Relaxed crystal structures

Na4ZnO3 (Cc), no spin, relaxed in r2SCAN+U:
{"group": "Cc", "cell": {"a": 11.034, "b": 5.768, "c": 8.041, "beta": 113.5}, "sites": [["Na", "4a", 0, 0.1613, 0], ["Na", "4a", 0.0924, 0.2829, 0.7123], ["Na", "4a", 0.1729, 0.1586, 0.4065], ["Na", "4a", 0.404, 0.1551, 0.8052], ["Zn", "4a", 0.2659, 0.3521, 0.1196], ["O", "4a", 0.1024, 0.4995, 0.9706], ["O", "4a", 0.2221, 0.0462, 0.1698], ["O", "4a", 0.4334, 0.4901, 0.2076]]}

Na2O (Fm-3m), no spin, relaxed in r2SCAN+U:
{"group": "Fm-3m", "cell": {"a": 5.498}, "sites": [["O", "4a", 0, 0, 0], ["Na", "8c", 0.25, 0.25, 0.25]]}

Cu2MoO4 (Fddd), relaxed in r2SCAN+U:
{"group": "Fddd", "origin": 2, "cell": {"a": 4.884, "b": 10.933, "c": 17.032}, "sites": [["Cu", "16g", 0.125, 0.125, 0.4944], ["Mo", "8a", 0.125, 0.125, 0.125], ["O", "32h", 0.0875, 0.283, 0.4363]]}
